Relaxed point defects in SrSn3S4 (Cm)

Each is one defect in a periodic cell, named by the atoms that it adds and removes. Nearby atoms may have rearranged, and its site needn't be the most stable one. Unless it was free, the lattice is the bulk crystal's, which may come from another functional.

One interstitial H atom (HS24Sn18Sr6, charge +1), loosely relaxed in r2SCAN+rVV10:
49
Lattice="1.5849 8.3812 -5.7551 -10.0152 0 5.7451 1.0454 4.1906 11.5153" pbc="T T T"
S -0.094 8.285 -3.016
S -1.922 6.051 -0.678
Sn -0.193 4.203 -0.428
Sn -4.356 8.407 -0.326
Sr -0.072 8.309 0.01
Sn -3.594 6.54 2.539
Sn -3.405 1.804 2.579
Sn -7.616 6.006 2.573
Sn 0.78 6.188 2.625
Sn -3.492 10.189 2.574
Sn 0.562 10.646 2.629
S -5.918 4.075 2.736
S -1.763 8.304 2.747
S -1.206 4.424 2.893
S -5.449 8.454 2.93
S -7.73 10.189 5.008
S -7.741 1.869 5.084
S -3.407 2.298 5.091
S -3.566 6.097 5.067
S -7.645 6.449 5.1
S 0.808 6.505 5.133
S 0.672 10.259 5.109
S -3.438 10.669 5.091
Sn -1.767 4.271 5.403
Sn -5.857 8.29 5.447
Sr -5.811 4.127 5.758
Sr -1.626 8.331 5.788
Sn -9.415 2.685 7.9
Sn -0.801 5.94 8.282
Sn -5.104 6.526 8.321
Sn -4.992 10.196 8.325
Sn -0.892 10.724 8.307
S 0.887 4.004 8.42
S -7.533 4.228 8.452
S -3.271 8.293 8.497
S -2.776 4.235 8.666
S -6.948 8.45 8.691
S 1.484 8.434 8.663
S -5.09 6.085 10.828
S -0.782 6.429 10.806
S -4.988 10.655 10.845
Sn -3.308 4.215 11.178
Sn -7.498 8.435 11.19
Sr -7.331 4.188 11.477
Sr -3.177 8.311 11.528
Sr -7.399 12.465 11.476
H -9.344 2.379 12.017
Sn -6.695 6.501 14.082
S -4.308 4.261 14.452

One interstitial H atom (HS24Sn18Sr6, charge -1), relaxed in r2SCAN+rVV10:
49
Lattice="1.5849 8.3812 -5.7551 -10.0152 0 5.7451 1.0454 4.1906 11.5153" pbc="T T T"
S -0.101 8.281 -2.999
S -1.947 6.133 -0.644
Sn -0.129 4.263 -0.282
Sn -4.317 8.438 -0.268
Sr 0.013 8.358 0.035
Sr -4.207 4.184 0.06
Sr -8.383 8.38 0.094
S -5.762 9.042 2.533
Sn -3.379 1.828 2.611
Sn -7.643 5.966 2.584
Sn 0.679 6.142 2.627
Sn 0.658 10.728 2.642
S -5.93 4.055 2.748
S -1.958 8.305 2.845
Sn -3.538 6.271 2.916
S -1.235 4.448 2.993
H -4.966 7.057 3.876
S -7.72 1.932 5.07
S -3.365 2.274 5.12
S -7.652 6.503 5.07
S 0.779 6.564 5.147
Sn -5.849 8.398 5.056
S -3.477 10.743 5.098
S 0.71 10.311 5.155
S -3.272 5.887 5.429
Sn -1.508 4.07 5.526
Sr -5.781 4.194 5.778
Sr -1.64 8.383 5.824
Sn -5.087 1.922 8.312
Sn -9.319 2.427 8.301
Sn -5.148 6.563 8.329
Sn -0.772 6.012 8.39
Sn -5.008 10.252 8.35
Sn -0.926 10.741 8.363
S -7.575 4.295 8.472
S -3.297 8.328 8.522
S 0.937 4.082 8.59
S -2.716 4.297 8.748
S -6.955 8.507 8.664
S 1.451 8.457 8.709
S -9.353 1.948 10.813
S -5.108 6.138 10.849
S -0.77 6.507 10.905
S -4.978 10.695 10.876
Sn -3.34 4.27 11.223
Sn -7.5 8.465 11.186
Sr -7.456 4.176 11.508
Sn -6.727 6.495 14.1
S -4.318 4.314 14.456

One interstitial H atom (HS24Sn18Sr6, atomic moments summing to 0.5 μB), loosely relaxed in r2SCAN+rVV10:
49
Lattice="1.5849 8.3812 -5.7551 -10.0152 0 5.7451 1.0454 4.1906 11.5153" pbc="T T T"
S -0.114 8.309 -3.028
S -1.994 6.127 -0.71
Sn -4.326 8.38 -0.377
Sn -0.156 4.252 -0.333
Sr -0.041 8.309 0
Sn -3.408 1.835 2.564
Sn -7.653 6.001 2.553
Sn 0.789 6.07 2.591
Sn -3.556 6.512 2.552
Sn -3.461 10.179 2.556
Sn 0.589 10.736 2.595
S -5.929 4.1 2.717
S -1.727 8.3 2.727
S -1.157 4.301 2.924
S -5.399 8.426 2.907
S -7.726 1.879 5.072
S -3.414 2.286 5.087
S -3.512 6.071 5.059
S -7.628 6.466 5.077
S 0.799 6.502 5.103
S 0.69 10.286 5.077
S -3.428 10.682 5.073
S -7.696 10.258 5.161
Sn -1.716 4.221 5.423
Sn -5.872 8.338 5.406
Sr -5.806 4.131 5.743
Sr 2.589 12.536 5.731
Sr -1.61 8.346 5.76
H -7.703 10.294 6.528
Sn -9.357 2.49 7.988
Sn -0.828 6.04 8.309
Sn -5.097 6.513 8.299
Sn -5.044 10.189 8.3
Sn -0.93 10.752 8.3
S 0.872 4.125 8.474
S -7.507 4.159 8.464
S -3.295 8.323 8.474
S -6.974 8.425 8.648
S -2.798 4.314 8.654
S 1.454 8.442 8.672
S -5.113 6.106 10.815
S -0.81 6.513 10.822
S -5.035 10.681 10.813
Sn -3.322 4.249 11.165
Sn -7.506 8.437 11.154
Sr -7.374 4.188 11.509
Sr -3.208 8.354 11.502
Sn -6.732 6.526 14.089
S -4.346 4.301 14.384
